Relaxed structures: R-3c MgCO3(10-14) on R-3c FeBO3(10-14)

1 cell of MgCO3(10-14) on 1 of FeBO3(10-14), with [1-210] along [1-210]; the film is strained by −0.1% and −1.3% in the plane and +1.2% along its normal. The learned potential PET-MAD placed the film on the substrate, for up to three pairs of terminations. DFT then relaxed up to 6 Å on each side of the interface, with the rest of the substrate held and the rest of the film rigid, and the same atoms of each slab alone.

The slab of R-3c FeBO3(10-14) alone (14 B, 14 Fe and 42 O atoms), relaxed in r2SCAN+rVV10:
70
Lattice="4.6139 0 0 0 7.1662 0 0 0 30.72" pbc="T T F"
O 3.114 0.903 6.658
O 1.498 4.487 6.658
O 0.984 1.831 7.306
B 2.385 1.812 7.334
B 2.229 5.394 7.335
O 3.629 5.415 7.305
Fe 4.526 0.067 7.546
Fe 0.086 3.65 7.545
O 3.046 2.764 8.165
O 1.568 6.347 8.165
O 3.909 0.345 9.344
O 0.706 3.928 9.343
O 1.378 1.266 10.038
Fe 2.332 3.045 10.039
O 3.235 4.849 10.039
Fe 2.28 6.627 10.038
B 0.002 1.262 10.092
B 4.611 4.843 10.091
O 3.923 2.167 10.861
O 0.69 5.749 10.86
O 1.617 3.354 11.889
O 2.996 6.937 11.889
O 0.928 0.658 12.687
B 2.307 0.658 12.687
Fe 0 2.45 12.687
B 2.307 4.242 12.687
O 3.686 4.242 12.687
Fe 0 6.033 12.687
O 2.996 1.546 13.486
O 1.617 5.129 13.486
O 0.689 2.741 14.561
O 3.925 6.324 14.561
B 0 0.046 15.36
O 1.379 0.046 15.36
Fe 2.307 1.837 15.36
B 0 3.629 15.36
O 3.235 3.629 15.36
Fe 2.307 5.421 15.36
O 3.925 0.934 16.158
O 0.689 4.517 16.158
O 1.617 2.129 17.233
O 2.996 5.712 17.233
Fe 0 1.225 18.032
B 2.307 3.017 18.032
O 3.686 3.017 18.032
Fe 0 4.808 18.032
O 0.928 6.6 18.032
B 2.307 6.6 18.032
O 2.996 0.321 18.831
O 1.617 3.904 18.831
O 0.685 1.525 19.89
O 3.929 5.108 19.89
Fe 2.277 0.644 20.718
O 3.237 2.417 20.704
B 4.607 2.419 20.665
Fe 2.337 4.228 20.718
B 0.006 6.002 20.665
O 1.376 6 20.704
O 0.697 3.322 21.434
O 3.918 6.906 21.434
O 1.608 0.914 22.6
O 3.008 4.498 22.6
Fe 4.529 0.02 23.257
Fe 0.086 3.603 23.257
B 2.257 1.849 23.431
B 2.358 5.432 23.431
O 3.65 1.841 23.472
O 0.965 5.425 23.473
O 1.52 2.747 24.113
O 3.095 6.33 24.113

The strained slab of R-3c MgCO3(10-14) alone (14 C, 14 Mg and 42 O atoms), relaxed in r2SCAN+rVV10:
70
Lattice="4.6139 0 0 0 7.1662 0 0 0 32" pbc="T T F"
O 0.719 0.293 6.997
O 3.896 3.876 6.997
O 3.353 1.099 7.636
O 1.261 4.682 7.636
C 0.041 1.096 7.685
C 4.574 4.679 7.685
Mg 2.342 2.909 7.851
Mg 2.273 6.492 7.851
O 0.628 1.947 8.486
O 3.987 5.53 8.486
O 2.964 3.206 9.768
O 1.652 6.789 9.768
C 2.303 0.435 10.519
O 3.585 0.434 10.492
Mg 0.017 2.215 10.476
O 1.031 4.018 10.492
C 2.313 4.018 10.519
Mg 4.599 5.798 10.476
O 1.669 1.244 11.283
O 2.946 4.827 11.283
O 3.96 2.539 12.453
O 0.657 6.12 12.453
Mg 2.308 1.51 13.255
O 1.284 3.302 13.254
C 4.61 3.303 13.254
Mg 2.308 5.093 13.255
C 0.005 6.885 13.252
O 3.33 6.884 13.25
O 0.654 0.484 14.054
O 3.96 4.066 14.055
O 2.964 1.854 15.2
O 1.653 5.439 15.2
Mg 0.001 0.826 16.002
O 1.024 2.618 15.998
C 2.312 2.619 16
Mg 0.001 4.41 16.002
C 2.303 6.203 16.002
O 3.591 6.203 16.002
O 2.961 3.385 16.802
O 1.653 6.967 16.802
O 3.96 1.173 17.948
O 0.657 4.755 17.948
O 1.284 1.937 18.75
C 4.61 1.937 18.75
C 0.005 5.519 18.748
O 3.33 5.518 18.746
Mg 2.308 0.144 18.75
Mg 2.308 3.727 18.75
O 0.654 6.285 19.549
O 3.96 2.701 19.55
O 2.946 0.411 20.72
O 1.669 3.995 20.72
O 1.032 1.218 21.514
C 2.312 1.218 21.485
Mg 0.015 3.022 21.526
C 2.303 4.803 21.484
O 3.583 4.803 21.512
Mg 4.599 6.605 21.526
O 2.964 2.03 22.234
O 1.652 5.615 22.233
O 0.623 3.294 23.515
O 3.992 6.876 23.516
Mg 2.345 2.337 24.148
Mg 2.269 5.921 24.148
C 4.576 0.561 24.318
C 0.039 4.144 24.317
O 1.261 0.561 24.372
O 3.354 4.143 24.371
O 3.895 1.36 25.005
O 0.719 4.942 25.007
